Relaxed structures: amorphous SiO2/HfO2 with an oxide layer of 75% W and 25% Zr

Each slab has the added oxide between SiO2 below and HfO2 above. Learned potentials melted, quenched and relaxed it. DFT then relaxed only its middle, for up to 12 steps.

A slab (Hf24O118Si24W6Zr2), relaxed in r2SCAN:
174
Lattice="10.5 0 0 0 10.5 0 0 0 30" pbc="T T F"
O 7.008 1.477 5.101
O 7.602 4.289 5.134
O 7.91 9.407 5.187
O 3.692 1.853 5.302
O 3.615 4.779 5.402
O 8.846 6.849 5.36
O 2.352 7.379 5.477
O 5.194 10.15 5.505
O 0.074 8.82 5.71
Si 6.789 10.482 5.746
O 2.514 9.981 5.803
Si 7.038 2.917 5.871
Si 9.007 8.393 5.912
Si 7.943 5.652 6.007
Si 3.836 0.393 6.056
Si 3.943 3.288 6.056
Si 2.973 6.073 6.224
Si 1.629 8.667 6.198
O 6.534 6.389 6.319
O 5.534 3.272 6.412
O 8.116 2.613 7.037
O 1.665 5.462 6.976
O 4.109 6.675 7.23
O 2.869 3.189 7.286
O 8.678 5.124 7.371
O 6.96 10.434 7.367
O 8.649 8.45 7.511
O 0.127 3.354 7.59
O 3.984 0.674 7.661
Si 5.672 6.67 7.65
Si 1.584 4.051 7.754
O 1.655 8.47 7.824
Si 9.042 3.619 7.885
O 6.181 8.06 8.346
Si 7.398 9.168 8.287
O 5.913 5.393 8.618
Si 3.861 0.389 9.281
O 1.645 4.615 9.344
O 9.027 3.084 9.387
Si 1.552 8.731 9.39
O 7.973 9.443 9.738
O 2.732 9.795 9.686
O 0.164 9.442 9.829
O 3.493 1.827 9.965
Si 6.16 4.951 10.141
O 1.654 7.269 10.063
O 5.206 10.38 10.085
O 7.761 5.033 10.231
O 5.488 3.498 10.254
Si 1.255 5.748 10.471
Si 9.3 9.838 10.567
O 9.131 0.922 10.738
Si 9.594 2.426 10.718
O 10.164 5.679 10.83
O 0.74 2.309 10.985
Si 4.388 2.641 11.057
Si 8.828 5.009 11.441
O 5.627 5.808 11.409
Si 5.447 0.049 11.725
O 9.126 3.457 11.878
O 1.995 5.531 11.888
O 5.136 1.609 12.018
O 9.234 9.155 12.037
O 3.454 3.484 12.056
O 6.928 7.916 12.073
O 6.987 10.443 12.218
Si 6.59 6.429 12.583
W 1.167 1.913 12.749
O 8.063 5.692 12.678
Si 7.755 9.124 12.706
O 4.545 9.598 12.656
O 2.372 0.621 12.845
Si 2.662 4.57 12.985
O 10.238 1.249 13.36
O 1.493 3.517 13.605
O 5.911 6.454 13.994
O 3.353 5.285 14.198
O 7.827 9.014 14.336
Zr 3.486 10.029 14.338
O 4.92 0.967 14.815
O 0.702 7.154 14.818
O 5.544 3.89 14.89
O 7.562 2.07 15.106
O 3.142 8.266 15.257
O 2.3 0.528 15.535
Hf 4.829 5.862 15.543
O 0.083 2.184 15.804
W 5.255 2.411 15.813
W 8.897 2.7 16.064
W 7.389 8.584 16.076
O 8.816 4.465 16.208
W 1.696 7.432 16.17
O 5.884 7.671 16.228
O 3.604 2.79 16.386
O 8.498 7.178 16.395
O 6.489 10.112 16.628
O 3.109 6.174 16.859
Hf 1.858 1.677 17.068
O 5.691 5.162 17.171
O 0.955 8.711 17.17
O 0.72 6.042 17.258
O 8.59 9.435 17.439
O 5.954 2.061 17.479
O 8.539 2.04 17.693
Zr 9.244 5.844 17.767
O 1.193 3.354 18.142
O 3.971 9.336 18.081
O 0.549 0.727 18.212
Hf 7.28 0.388 18.329
Hf 2.15 5.065 18.426
O 3.07 1.315 18.733
Hf 10.161 9.502 18.787
O 7.588 6.151 18.898
O 9.333 4.192 19.061
O 3.895 4.265 19.095
Hf 5.607 5.453 19.11
O 9.827 7.45 19.134
Hf 4.709 2.344 19.393
Hf 10.06 2.263 19.433
O 6.777 8.821 19.412
O 8.919 0.436 19.525
O 5.641 0.468 19.508
W 4.857 9.021 19.503
O 4.644 7.205 19.554
O 6.355 3.575 19.738
O 1.627 6.074 20.008
O 1.251 9.267 20.21
Hf 2.343 0.623 20.628
Hf 7.872 7.44 20.567
O 0.988 1.937 20.712
Hf 7.992 4.312 20.671
Hf 0.55 7.462 20.889
O 6.546 5.891 21.026
O 3.888 9.489 20.979
O 3.873 2.005 21.104
O 8.925 2.588 21.067
O 9.319 8.808 21.093
O 9.298 5.972 21.17
O 7.802 0.537 22.766
O 2.553 0.554 22.767
O 2.553 4.048 22.76
O 7.802 4.038 22.761
O 7.802 7.54 22.764
O 2.552 7.556 22.763
O 5.082 0.545 22.959
O 10.332 0.547 22.962
O 5.081 4.045 22.956
O 10.332 4.045 22.962
O 5.081 7.548 22.958
O 10.33 7.55 22.963
Hf 3.966 2.296 23.245
Hf 9.218 2.294 23.248
Hf 3.97 5.797 23.242
Hf 9.22 5.794 23.247
Hf 3.965 9.297 23.249
Hf 9.216 9.297 23.251
Hf 1.307 4.047 24.348
Hf 6.554 4.04 24.346
Hf 6.553 7.54 24.349
Hf 1.302 0.55 24.353
Hf 6.551 0.54 24.351
Hf 1.304 7.55 24.35
O 2.6 2.303 24.722
O 7.847 2.288 24.719
O 2.603 5.8 24.714
O 7.851 5.784 24.719
O 2.598 9.301 24.724
O 7.847 9.285 24.725
O 0.157 2.299 24.778
O 5.405 2.293 24.773
O 0.162 5.799 24.773
O 5.409 5.793 24.77
O 0.155 9.302 24.779
O 5.404 9.293 24.777

A slab (Hf24O118Si24W6Zr2), relaxed in r2SCAN:
174
Lattice="10.5 0 0 0 10.5 0 0 0 31" pbc="T T F"
O 0.666 5.363 5.477
O 9.705 2.914 5.559
O 2.442 7.147 5.847
O 4.953 0.424 5.918
O 10.183 0.298 5.986
O 7.594 1.298 5.997
O 0.193 8.203 6.083
O 2.316 9.972 6.084
Si 9.18 1.547 6.335
Si 10.303 4.247 6.293
O 4.221 5.457 6.325
Si 0.956 6.766 6.3
O 5.508 2.968 6.453
O 4.506 8.368 6.545
Si 0.749 9.684 6.549
Si 6.073 1.426 6.6
O 6.653 5.391 6.59
Si 3.874 9.891 6.62
O 9.153 5.271 6.751
Si 3.725 6.947 6.783
Si 5.353 4.503 6.97
O 0.578 3.699 7.614
Si 7.882 5.614 7.596
O 9.308 1.839 7.934
O 0.909 6.389 7.899
O 6.154 0.969 8.165
O 7.91 7.113 8.246
O 0.769 9.697 8.182
O 3.804 10.355 8.184
O 3.369 6.848 8.379
O 5.13 4.514 8.591
Si 10.492 2.656 8.709
O 7.689 4.542 8.817
Si 4.909 0.551 9.134
O 1.204 1.643 9.087
Si 2.011 6.292 9.085
Si 0.983 0.085 9.507
Si 6.316 4.752 9.675
O 4.384 1.921 9.827
O 2.258 4.829 9.803
Si 7.741 7.176 9.868
O 9.871 3.353 10.019
O 6.402 6.282 10.226
O 1.515 7.234 10.309
O 10.146 0.071 10.439
O 5.304 10.097 10.377
O 9.037 6.45 10.526
O 7.643 8.637 10.549
O 2.195 10.075 10.457
O 6.15 3.694 10.862
Si 4.94 2.665 11.156
Si 2.415 4.4 11.387
Si 10.023 3.397 11.629
O 3.689 3.484 11.745
O 1.1 3.624 11.911
Si 1.601 7.035 11.923
Si 10.017 0.414 12.028
Si 5.248 10.448 11.968
Si 9.193 6.256 12.138
Si 2.276 9.897 12.076
O 5.571 1.546 12.163
O 2.57 5.778 12.223
Si 7.748 8.825 12.177
O 9.577 1.966 12.255
O 9.152 4.609 12.31
O 0.154 6.76 12.571
O 2.183 8.369 12.567
O 8.906 9.884 12.594
O 3.747 10.343 12.551
O 0.999 0.203 12.684
O 6.335 9.48 12.689
O 8.089 7.323 12.754
O 7.332 3.224 14.235
O 4.802 7.219 14.213
O 8.834 5.616 14.838
O 4.128 1.485 15.294
W 8.605 3.986 15.299
O 3.628 9.543 15.406
Zr 5.726 2.657 15.527
O 10.198 3.219 15.667
W 4.472 8.003 15.685
O 1.306 0.464 15.769
O 4.617 4.159 16.068
O 7.23 1.298 16.262
W 2.859 0.685 16.422
O 3.396 7.005 16.699
O 5.981 8.187 16.724
O 7.559 3.84 16.795
O 8.129 6.861 17.033
O 0.678 7.184 16.981
O 2.522 2.317 17.349
O 2.042 4.721 17.539
O 5.53 2.392 17.662
Hf 0.584 3.301 17.692
O 9.848 4.984 17.79
W 7.5 2.036 17.907
O 9.302 2.058 17.939
Zr 3.981 3.834 17.925
O 5.771 5.597 18.021
W 9.78 6.825 17.989
O 3.084 10.254 17.965
W 6.662 7.047 18.174
Hf 2.278 6.575 18.324
O 9.412 8.619 18.419
O 7.46 0.383 18.864
O 0.732 0.612 19.013
O 3.664 5.451 19.295
O 5.802 8.215 19.39
O 7.326 3.08 19.49
O 0.512 6.619 19.502
O 7.913 6.598 19.508
O 0.739 3.379 19.647
O 2.828 8.096 19.614
Hf 9.52 10.288 19.556
Hf 2.19 10.098 19.925
O 4.189 3.032 19.973
Hf 6.256 10.104 20.334
O 4.231 10.409 20.494
O 0.373 9.207 20.647
O 8.069 9.213 20.819
O 9.295 1.348 20.992
Hf 4.107 4.835 21.18
O 2.154 1.155 21.301
Hf 0.522 2.48 21.317
Hf 4.106 7.902 21.324
Hf 7.667 2.722 21.404
O 5.514 6.367 21.381
Hf 0.861 7.417 21.426
Hf 7.552 7.375 21.426
O 6.208 1.218 21.473
Hf 4.102 1.82 21.515
O 2.727 6.352 21.618
O 9.442 6.991 21.775
O 2.616 3.605 21.976
O 5.809 3.722 21.954
O 9.393 3.704 21.956
O 2.442 8.933 21.976
O 5.882 8.86 21.962
O 0.663 2.474 23.579
O 4.166 2.472 23.575
O 7.664 2.476 23.574
O 0.671 7.725 23.561
O 4.166 7.723 23.572
O 7.665 7.725 23.565
O 0.671 5 23.764
O 4.168 4.999 23.765
O 7.669 5.003 23.762
O 0.669 10.255 23.758
O 4.17 10.251 23.771
O 7.667 10.253 23.765
Hf 9.418 9.14 24.044
Hf 2.419 3.884 24.058
Hf 5.918 3.886 24.054
Hf 9.417 3.888 24.059
Hf 2.418 9.137 24.05
Hf 5.919 9.137 24.055
Hf 0.671 6.477 25.148
Hf 0.667 1.219 25.159
Hf 4.169 1.223 25.16
Hf 7.668 1.224 25.158
Hf 4.17 6.47 25.155
Hf 7.67 6.475 25.15
O 2.418 2.516 25.534
O 5.916 2.517 25.529
O 9.412 2.52 25.536
O 2.413 7.769 25.525
O 5.922 7.766 25.527
O 9.419 7.771 25.515
O 2.414 0.074 25.579
O 5.921 0.074 25.586
O 9.42 0.076 25.576
O 2.421 5.326 25.58
O 5.919 5.324 25.578
O 9.42 5.331 25.578

A slab (Hf24O118Si24W6Zr2), relaxed in r2SCAN:
174
Lattice="10.5 0 0 0 10.5 0 0 0 31" pbc="T T F"
O 9.567 7.525 5.434
O 6.724 8.22 5.413
O 1.742 6.793 5.89
O 4.538 7.1 5.934
Si 8.147 7.855 6.202
Si 0.199 6.823 6.412
Si 5.357 8.448 6.351
O 7.968 3.675 6.583
O 10.166 5.298 6.662
Si 3.17 6.574 6.662
O 4.016 9.436 6.693
O 6.979 1.038 6.875
O 5.403 3.307 6.863
O 3.407 5.007 6.914
O 7.877 6.436 7.047
O 8.493 9.266 6.984
Si 6.842 2.643 7.211
Si 8.683 5.002 7.268
O 6.141 8.973 7.708
Si 7.304 10.127 7.696
Si 4.506 4.257 7.829
O 0.11 7.643 7.814
O 3.148 7.397 8.067
Si 3.329 9.028 8.142
O 1.824 9.548 8.391
O 5.345 5.358 8.743
O 6.963 2.756 8.821
O 3.683 3.305 8.841
O 8.854 4.557 8.842
Si 0.592 8.653 8.978
O 7.638 0.006 9.222
O 9.391 1.949 9.468
O 4.172 9.455 9.457
O 10.077 9.801 9.461
Si 8.321 3.204 9.589
Si 9.034 0.419 9.901
Si 5.28 5.764 10.309
O 0.969 7.771 10.3
Si 3.501 3.367 10.474
O 4.42 7.105 10.613
Si 4.878 8.66 10.713
O 6.814 6.063 10.775
O 8.993 7.872 10.828
O 6.513 8.61 10.767
O 4.515 4.526 11.007
O 7.798 3.408 11.077
O 1.999 3.561 11.189
Si 7.503 7.451 11.305
O 3.712 1.998 11.386
O 8.839 0.366 11.479
Si 10.47 7.871 11.576
O 4.556 9.275 12.183
Si 2.388 2.415 12.349
O 0.537 9.158 12.421
O 1.267 1.241 12.589
O 10.34 6.636 12.614
Si 7.599 3.524 12.674
O 7.756 7.201 12.904
Si 8.283 0.584 12.967
O 8.626 4.677 13.097
O 6.958 10.192 13.151
O 8.105 2.126 13.292
O 6.111 3.697 13.255
Si 0.541 10.489 13.336
Si 8.958 6.204 13.4
Si 5.374 9.973 13.407
O 4.654 0.864 13.675
O 2.892 3.059 13.765
O 9.532 0.141 13.896
Zr 4.882 2.622 14.435
O 5.303 9.106 14.793
O 1.345 10.35 14.785
O 9.253 6.279 14.971
O 6.759 5.919 15.15
O 2.926 7.962 15.182
O 0.544 7.784 15.548
O 6.597 1.703 15.622
O 0.416 4.175 15.572
O 4.407 4.652 15.601
Si 4.254 8.569 15.87
O 3.784 2.255 16.124
W 0.175 5.933 16.149
W 1.606 9.109 16.101
Zr 2.36 3.844 16.184
W 5.638 5.726 16.391
O 1.999 5.837 16.536
O 4.997 7.428 16.782
O 3.376 9.617 16.808
O 9.111 1.34 17.188
O 1.517 1.819 17.192
W 6.954 1.122 17.288
O 5.232 0.813 17.67
O 9.937 6.203 17.66
O 0.758 9.322 17.65
O 6.507 5.002 17.765
O 7.266 9.926 17.944
Hf 3.531 1.744 18.067
O 0.064 3.759 18.136
O 3.162 3.813 18.065
W 10.445 1.964 18.19
O 7.069 2.518 18.388
O 2.927 0.228 19.386
O 0.511 0.724 19.468
O 4.725 2.548 19.628
O 9.216 2.564 19.701
Hf 6.897 4.112 19.733
O 4.798 8.043 19.682
O 8.717 8.048 19.691
O 1.686 2.854 19.904
O 8.697 0.018 20.041
O 5.166 5.173 19.986
O 8.631 5.152 19.979
O 1.682 5.456 20.001
O 1.892 8.48 20.03
Hf 10.356 9.262 19.953
Hf 7.086 9.38 20.008
Hf 3.346 4.098 20.198
O 5.263 10.368 20.223
Hf 0.002 4.162 20.257
W 3.61 9.282 20.349
O 6.948 2.661 21.199
Hf 8.64 6.709 21.335
Hf 1.618 1.47 21.386
Hf 5.215 1.539 21.4
Hf 8.75 1.476 21.422
Hf 5.216 6.643 21.413
O 6.867 7.889 21.397
Hf 1.696 6.841 21.453
O 10.422 7.893 21.481
O 3.425 2.624 21.723
O 0.039 0.053 21.817
O 10.495 2.696 21.788
O 6.913 5.407 21.843
O 3.531 7.977 21.808
O 3.349 0.02 21.85
O 7.021 0.183 21.868
O 3.436 5.43 21.859
O 10.425 5.452 21.874
O 1.694 1.281 23.526
O 5.206 1.282 23.523
O 8.699 1.288 23.523
O 1.702 6.53 23.518
O 5.197 6.533 23.52
O 8.698 6.535 23.517
O 1.7 4.001 23.714
O 5.199 4.003 23.71
O 8.699 4.008 23.718
O 1.697 9.253 23.715
O 5.198 9.255 23.719
O 8.698 9.258 23.714
Hf 3.449 5.119 24.001
Hf 6.948 5.122 24
Hf 10.45 5.12 24.001
Hf 3.448 10.367 24.006
Hf 6.948 10.373 24.008
Hf 10.448 10.373 24.007
Hf 1.698 2.534 25.108
Hf 5.2 2.536 25.105
Hf 8.698 2.535 25.109
Hf 1.697 7.781 25.104
Hf 5.197 7.782 25.107
Hf 8.697 7.785 25.102
O 3.451 1.238 25.475
O 6.952 1.241 25.483
O 10.446 1.24 25.484
O 3.449 3.68 25.531
O 6.946 3.684 25.529
O 10.45 3.683 25.532
O 3.449 6.486 25.476
O 6.947 6.49 25.475
O 10.45 6.489 25.472
O 3.445 8.929 25.534
O 6.948 8.931 25.532
O 10.446 8.93 25.531

A slab (Hf24O118Si24W6Zr2), relaxed in r2SCAN:
174
Lattice="10.5 0 0 0 10.5 0 0 0 30" pbc="T T F"
O 8.241 4.316 5.072
O 5.349 4.508 5.205
O 0.232 5.026 5.191
O 10.277 2.437 5.594
O 2.716 5.594 5.605
O 0.695 7.567 5.662
Si 9.689 3.949 5.778
O 0.072 10.287 5.84
Si 6.854 4.629 5.887
O 8.18 1.117 6.034
Si 1.188 6.043 6.009
O 2.595 9.152 6.021
Si 3.985 4.705 6.13
O 5.634 1.477 6.254
Si 0.996 9.025 6.328
Si 9.772 1.103 6.392
O 3.477 3.138 6.369
O 6.851 6.189 6.396
O 5.046 8.304 6.833
Si 7.044 1.832 6.949
O 6.988 3.467 7.038
Si 4.295 1.884 7.066
Si 3.743 9.258 7.17
Si 5.669 6.847 7.336
O 3.729 0.395 7.383
O 9.613 4.097 7.405
O 4.532 5.652 7.381
O 0.929 5.877 7.62
O 0.747 9.041 7.939
O 9.845 1.242 8.043
O 7.288 1.22 8.445
Si 10.188 5.199 8.443
O 4.702 2.615 8.45
O 3.22 8.6 8.563
O 8.946 6.193 8.728
O 6.398 7.083 8.761
Si 8.714 1.495 9.231
Si 1.773 9.04 9.18
O 0.37 4.326 9.628
Si 7.68 6.621 9.653
O 1.598 0.059 9.758
Si 4.294 2.717 10.02
O 8.285 2.888 10.01
O 2.879 3.52 10.326
O 9.429 0.557 10.364
O 1.498 8.015 10.401
O 5.599 3.468 10.622
O 7.372 5.33 10.56
O 8.052 7.857 10.642
O 4.241 1.242 10.67
Si 1.295 3.645 10.783
Si 7.174 3.761 10.836
Si 0.498 0.541 10.869
O 0.819 2.121 11.19
O 6.115 9.531 11.441
Si 1.727 8.542 11.94
Si 7.432 8.72 11.862
O 0.979 4.68 12.007
O 0.686 9.857 12.02
Zr 4.609 0.081 12.189
O 3.176 9.203 12.183
O 7.409 3.509 12.434
O 8.506 9.74 12.534
O 1.552 7.189 12.861
O 3.18 1.772 13.142
O 7.072 7.681 13.109
O 5.947 1.395 13.316
Si 1.307 5.617 13.296
Si 6.378 2.975 13.545
O 4.966 3.8 13.617
O 4.665 6.743 13.771
O 2.508 4.699 13.941
Si 9.03 9.783 14.056
O 5.222 9.473 14.169
O 10.309 0.313 14.302
W 3.385 3.013 14.343
O 0.01 5.796 14.351
O 9.543 8.28 14.421
W 5.786 7.797 14.481
O 7.019 2.896 15.035
O 7.89 10.317 15.044
O 1.73 2.574 15.326
Zr 6.202 0.801 15.441
W 9.278 6.713 15.447
O 4.342 2.146 15.58
W 0.423 1.341 15.699
O 9.628 2.601 15.716
O 8.241 5.257 15.784
O 7.423 7.629 15.768
O 2.151 5.855 16.13
O 1.941 0.086 16.193
O 5.028 7.416 16.262
Hf 8.051 3.418 16.823
O 5.402 10.088 16.772
O 10.076 7.26 16.89
O 4.599 4.937 16.998
W 3.486 6.377 17.028
O 10.247 0.784 17.24
O 6.797 1.669 17.229
O 2.817 8.197 17.245
Si 2.345 9.717 17.479
O 9.848 4.562 17.628
Hf 6.484 8.03 17.699
Hf 5.34 0.854 18.472
O 6.929 3.899 18.462
O 3.412 10.403 18.541
O 8.137 7.308 18.648
O 1.097 9.591 18.574
O 3.139 5.933 18.798
O 9.095 2.626 18.902
O 4.249 2.692 18.92
O 1.111 2.764 18.858
O 5.746 6.608 18.886
O 6.272 9.56 18.961
Hf 5.08 4.624 19.111
Hf 10.109 8.019 19.114
O 9.069 9.805 19.088
Hf 10.302 0.938 19.293
W 10.464 4.226 19.268
O 0.412 6.097 19.293
O 6.58 1.244 20.111
Hf 2.732 2.643 20.367
Hf 7.629 2.954 20.358
Hf 2.601 9.719 20.443
Hf 2.204 6.388 20.544
Hf 7.328 6.612 20.495
O 1.149 8.136 20.543
Hf 7.583 9.862 20.494
O 1.352 0.92 20.555
O 1.393 4.382 20.619
O 9.202 4.427 20.68
O 6.493 4.646 20.719
O 3.868 4.474 20.831
O 3.626 7.983 20.844
O 3.859 0.931 20.902
O 9.024 1.066 20.921
O 9.062 7.903 20.875
O 6.509 8.195 21.063
O 2.702 2.774 22.528
O 7.952 2.767 22.528
O 2.701 6.269 22.528
O 7.951 6.271 22.528
O 2.7 9.768 22.526
O 7.95 9.77 22.529
O 5.23 2.769 22.726
O 10.482 2.768 22.724
O 5.23 6.27 22.723
O 10.48 6.265 22.725
O 5.231 9.77 22.725
O 10.478 9.767 22.724
Hf 4.118 1.018 23.009
Hf 9.367 1.019 23.01
Hf 4.116 4.52 23.011
Hf 9.366 4.516 23.011
Hf 4.116 8.02 23.01
Hf 9.365 8.016 23.01
Hf 1.454 2.768 24.114
Hf 6.704 2.768 24.115
Hf 1.454 6.266 24.114
Hf 6.702 6.269 24.113
Hf 1.453 9.767 24.111
Hf 6.704 9.769 24.115
O 0.309 1.018 24.537
O 2.75 1.02 24.479
O 5.558 1.018 24.54
O 8.001 1.022 24.486
O 0.307 4.517 24.541
O 2.75 4.522 24.486
O 5.557 4.52 24.538
O 7.998 4.519 24.483
O 0.309 8.017 24.535
O 2.751 8.018 24.485
O 5.559 8.021 24.537
O 8.002 8.019 24.486

A slab (Hf24O118Si24W6Zr2), relaxed in r2SCAN:
174
Lattice="10.5 0 0 0 10.5 0 0 0 30" pbc="T T F"
O 6.974 1.133 5.015
O 1.548 0.157 5.24
O 4.211 0.313 5.196
O 9.504 0.503 5.205
O 8.792 3.213 5.205
Si 8.408 1.641 5.604
O 10.424 8.464 5.733
Si 5.689 0.572 5.866
Si 2.854 0.858 5.912
O 9.564 5.928 5.853
Si 0.152 10.073 5.899
O 3.076 2.492 5.987
O 7.142 5.053 6.132
Si 8.686 4.574 6.15
O 6.045 9.573 6.36
Si 9.586 7.378 6.63
O 4.683 4.481 6.749
O 8.088 7.968 6.73
O 5.433 1.809 6.903
Si 4.251 2.934 7.048
O 8.391 1.663 7.239
Si 5.97 5.375 7.196
O 5.741 6.997 7.275
Si 6.633 8.383 7.273
O 2.651 0.529 7.522
O 0.215 10.229 7.534
O 0.504 2.255 7.577
O 9.149 4.119 7.644
Si 9.465 2.589 8.041
Si 1.196 0.878 8.156
O 10.138 7.206 8.164
O 3.826 2.789 8.588
O 6.43 4.784 8.632
O 6.766 9.087 8.715
O 4.333 8.269 9.264
O 1.627 8.648 9.279
Si 0.112 8.052 9.435
O 9.158 2.231 9.6
O 1.113 0.727 9.738
O 2.569 6.368 9.91
Si 2.909 7.912 9.933
Si 5.851 8.402 9.879
Si 7.107 5.476 9.973
O 9.437 9.03 9.965
O 8.735 5.324 10.075
O 6.625 7.007 10.104
Si 3.977 2.972 10.194
O 0.854 4.572 10.628
O 3.782 4.486 10.678
O 0.177 7.024 10.676
O 2.629 2.393 10.837
O 5.379 2.444 10.835
Si 10.083 5.548 10.944
Si 2.361 5.19 11.019
Si 1.454 1.386 11.174
Si 9.032 1.778 11.164
O 6.519 4.773 11.255
O 5.602 9.128 11.332
O 3.102 8.305 11.521
O 8.569 0.256 11.558
Si 9.372 9.356 11.564
O 0.051 1.964 11.766
Si 6.381 3.293 11.842
O 7.882 2.662 11.862
O 0.386 9.557 12.03
O 2.238 0.438 12.223
Si 4.504 8.524 12.394
O 9.783 5.666 12.543
O 2.289 5.479 12.598
O 8.904 8.19 12.638
O 5.136 7.228 13.071
O 5.787 3.562 13.295
W 1.833 9.463 13.266
Si 9.88 7.077 13.373
O 3.599 1.998 13.521
O 0.986 7.622 13.558
O 3.724 9.333 13.592
W 4.511 2.907 14.613
Hf 2.101 5.845 14.564
O 3.935 4.831 14.716
O 1.258 10.153 14.69
Zr 5.238 6.454 14.889
O 9.618 6.634 14.886
O 5.936 1.918 15.228
O 6.996 5.84 15.152
O 3.183 7.218 15.491
O 1.188 4.78 15.938
O 3.537 2.649 16.137
Hf 8.623 5.592 16.285
O 5.538 8.007 16.251
O 9.173 1.421 16.634
O 7.926 3.796 16.688
O 7.161 10.234 16.689
Zr 7.078 2.003 16.879
O 3.394 10.1 16.977
Hf 3.656 8.252 17.332
O 1.34 1.459 17.373
O 7.836 7.144 17.397
W 6.79 8.746 17.527
Hf 3.497 1.452 17.791
O 5.202 5.695 17.806
O 5.407 1.868 17.929
Hf 1.355 4.746 17.938
W 10.231 1.58 18.036
O 9.927 5.8 17.968
O 2.344 6.507 17.962
O 5.332 8.852 18.568
O 2.782 3.384 18.693
O 10.355 3.223 18.891
O 7.84 1.762 18.961
O 10.07 0.223 19.129
O 7.837 8.966 19.068
O 2.905 8.676 19.247
Hf 8.814 6.952 19.401
W 5.688 5.361 19.462
O 6.675 3.909 19.558
O 10.431 8.155 19.571
Hf 1.626 7.182 19.793
O 3.414 1.115 19.907
O 1.227 5.223 20.042
O 6.712 6.782 20
O 5.992 0.359 20.406
O 4.205 5.054 20.413
W 7.072 1.84 20.572
Hf 3.338 3.068 20.618
O 9.125 5.527 20.662
Hf 10.272 4.006 20.937
Hf 6.76 9.072 20.934
Hf 3.147 9.762 20.963
Hf 10.038 9.757 20.983
O 8.252 0.317 21.186
O 1.339 10.493 21.175
O 5.353 2.596 21.295
O 8.553 2.794 21.353
O 1.533 2.914 21.41
O 8.607 8.167 21.384
O 4.936 8.483 21.409
O 1.871 8.014 21.504
O 3.323 4.094 23.059
O 6.834 4.092 23.062
O 10.331 4.094 23.062
O 3.326 9.342 23.054
O 6.835 9.342 23.056
O 10.329 9.343 23.055
O 3.325 1.565 23.254
O 6.831 1.564 23.251
O 10.327 1.566 23.257
O 3.329 6.814 23.255
O 6.827 6.812 23.251
O 10.326 6.813 23.255
Hf 1.576 2.681 23.546
Hf 5.078 2.679 23.538
Hf 8.579 2.683 23.544
Hf 1.576 7.928 23.537
Hf 5.079 7.929 23.539
Hf 8.578 7.93 23.537
Hf 3.326 0.09 24.641
Hf 6.83 0.094 24.641
Hf 10.327 0.09 24.642
Hf 3.326 5.342 24.646
Hf 6.827 5.345 24.645
Hf 10.327 5.343 24.648
O 1.579 4.047 25.022
O 5.074 4.048 25.01
O 8.582 4.048 25.02
O 1.58 9.293 25.011
O 5.079 9.297 25.01
O 8.581 9.297 25.012
O 1.576 1.236 25.072
O 5.078 1.238 25.064
O 8.577 1.24 25.071
O 1.576 6.49 25.069
O 5.079 6.49 25.072
O 8.573 6.491 25.069
